Relaxed surfaces of Ti2MoAu (Fm-3m)

Miller indices refer to the conventional cell with roughly a = 6.4 Å. A slab's termination, or an adsorbate's site, needn't be the most stable one. Unless it was free, the lattice is the bulk crystal's, which may come from another functional.

A (110) slab (4 Au, 4 Mo and 8 Ti atoms), relaxed in r2SCAN:
16
Lattice="4.4892 0 0 0 6.3487 0 0 0 21.4338" pbc="T T F"
Ti 2.245 1.556 7.393
Au 0 3.174 7.38
Ti 2.245 4.792 7.393
Mo 0 0 7.484
Ti 0 1.556 9.534
Ti 0 4.792 9.534
Mo 2.245 3.174 9.561
Au 2.245 0 9.667
Au 0 3.174 11.767
Mo 0 0 11.873
Ti 2.245 1.618 11.899
Ti 2.245 4.731 11.899
Mo 2.245 3.174 13.95
Ti 0 1.618 14.041
Ti 0 4.731 14.041
Au 2.245 0 14.054

A (110) slab with H added as an adsorbate (8 Au, 1 H, 8 Mo and 16 Ti atoms), relaxed in r2SCAN with the first 16 atoms held:
33
Lattice="4.4892 6.3487 0 -4.4892 6.3487 0 0 0 21.4338" pbc="T T F"
Au 0 3.174 6.13
Ti -2.245 4.792 6.143
Ti 2.245 4.792 6.143
Ti -2.245 7.905 6.143
Ti 2.245 7.905 6.143
Au 0 9.523 6.13
Mo 0 0 6.234
Mo 0 6.349 6.234
Ti 0 1.556 8.284
Mo -2.245 3.174 8.311
Mo 2.245 3.174 8.311
Ti 0 4.792 8.284
Ti 0 7.905 8.284
Ti 0 11.141 8.284
Au -2.245 6.349 8.417
Au 2.245 6.349 8.417
Au -0.008 3.174 10.525
Au 0.012 9.523 10.539
Ti -2.247 4.743 10.638
Ti 2.242 4.724 10.647
Mo -0.003 6.355 10.619
Ti -2.247 7.973 10.647
Ti 2.242 7.955 10.638
Mo -0.003 12.692 10.619
Mo 2.242 3.174 12.693
Mo 2.189 9.523 12.687
Ti 0.009 1.65 12.839
Ti 0.009 4.698 12.839
Au 2.231 6.344 12.792
Au -2.258 6.353 12.792
Ti -0.008 7.932 12.792
Ti -0.008 11.114 12.792
H -0.796 3.174 13.844

A (110) slab with H added as an adsorbate (8 Au, 1 H, 8 Mo and 16 Ti atoms), relaxed in r2SCAN with the first 16 atoms held:
33
Lattice="4.4892 6.3487 0 -4.4892 6.3487 0 0 0 21.4338" pbc="T T F"
Au 0 3.174 6.13
Ti -2.245 4.792 6.143
Ti 2.245 4.792 6.143
Ti -2.245 7.905 6.143
Ti 2.245 7.905 6.143
Au 0 9.523 6.13
Mo 0 0 6.234
Mo 0 6.349 6.234
Ti 0 1.556 8.284
Mo -2.245 3.174 8.311
Mo 2.245 3.174 8.311
Ti 0 4.792 8.284
Ti 0 7.905 8.284
Ti 0 11.141 8.284
Au -2.245 6.349 8.417
Au 2.245 6.349 8.417
Au 0 3.174 10.516
Au 0 9.523 10.543
Mo 0 6.358 10.609
Mo 0 12.687 10.609
Ti -2.243 4.731 10.65
Ti 2.243 4.731 10.65
Ti -2.246 7.966 10.651
Ti 2.246 7.966 10.651
Mo -2.231 9.523 12.726
Mo 2.231 9.523 12.726
Ti 0 1.581 12.766
Ti 0 4.766 12.767
Au -2.245 6.348 12.804
Au 2.245 6.348 12.804
Ti 0 7.964 12.796
Ti 0 11.081 12.797
H 0 3.172 13.829

A (110) slab with OH added as an adsorbate (8 Au, 1 H, 8 Mo, 1 O and 16 Ti atoms), relaxed in r2SCAN with the first 16 atoms held:
34
Lattice="4.4892 6.3487 0 -4.4892 6.3487 0 0 0 21.4338" pbc="T T F"
Au 0 3.174 6.13
Ti -2.245 4.792 6.143
Ti 2.245 4.792 6.143
Ti -2.245 7.905 6.143
Ti 2.245 7.905 6.143
Au 0 9.523 6.13
Mo 0 0 6.234
Mo 0 6.349 6.234
Ti 0 1.556 8.284
Mo -2.245 3.174 8.311
Mo 2.245 3.174 8.311
Ti 0 4.792 8.284
Ti 0 7.905 8.284
Ti 0 11.141 8.284
Au -2.245 6.349 8.417
Au 2.245 6.349 8.417
Au 0.004 3.175 10.541
Au 0.005 9.523 10.519
Mo 0 0 10.616
Ti -2.244 4.733 10.628
Mo -0.001 6.349 10.614
Ti 2.245 7.963 10.629
Ti 2.243 4.737 10.659
Ti -2.246 7.96 10.658
Mo -2.046 9.523 12.674
Mo 2.233 9.524 12.669
Au -2.234 6.332 12.792
Au 2.256 6.366 12.793
Ti 0.001 7.933 12.783
Ti 0.001 11.112 12.784
Ti -0.051 1.64 12.877
Ti -0.056 4.704 12.878
O 0.767 3.174 14.066
H 0.941 3.174 15.013

A (110) slab with OH added as an adsorbate (8 Au, 1 H, 8 Mo, 1 O and 16 Ti atoms), relaxed in r2SCAN with the first 16 atoms held:
34
Lattice="4.4892 6.3487 0 -4.4892 6.3487 0 0 0 21.4338" pbc="T T F"
Au 0 3.174 6.13
Ti -2.245 4.792 6.143
Ti 2.245 4.792 6.143
Ti -2.245 7.905 6.143
Ti 2.245 7.905 6.143
Au 0 9.523 6.13
Mo 0 0 6.234
Mo 0 6.349 6.234
Ti 0 1.556 8.284
Mo -2.245 3.174 8.311
Mo 2.245 3.174 8.311
Ti 0 4.792 8.284
Ti 0 7.905 8.284
Ti 0 11.141 8.284
Au -2.245 6.349 8.417
Au 2.245 6.349 8.417
Au 0 3.174 10.536
Au 0 9.522 10.545
Ti -2.241 4.732 10.649
Ti 2.241 4.732 10.649
Mo 0 6.356 10.604
Ti -2.249 7.964 10.649
Ti 2.249 7.964 10.649
Mo 0 12.69 10.603
Mo -2.199 9.522 12.713
Mo 2.199 9.522 12.713
Ti 0 1.504 12.766
Ti 0 4.846 12.765
Au -2.245 6.348 12.801
Au 2.245 6.348 12.801
Ti 0 7.996 12.808
Ti 0 11.049 12.807
O 0 3.176 13.998
H 0 3.18 14.963
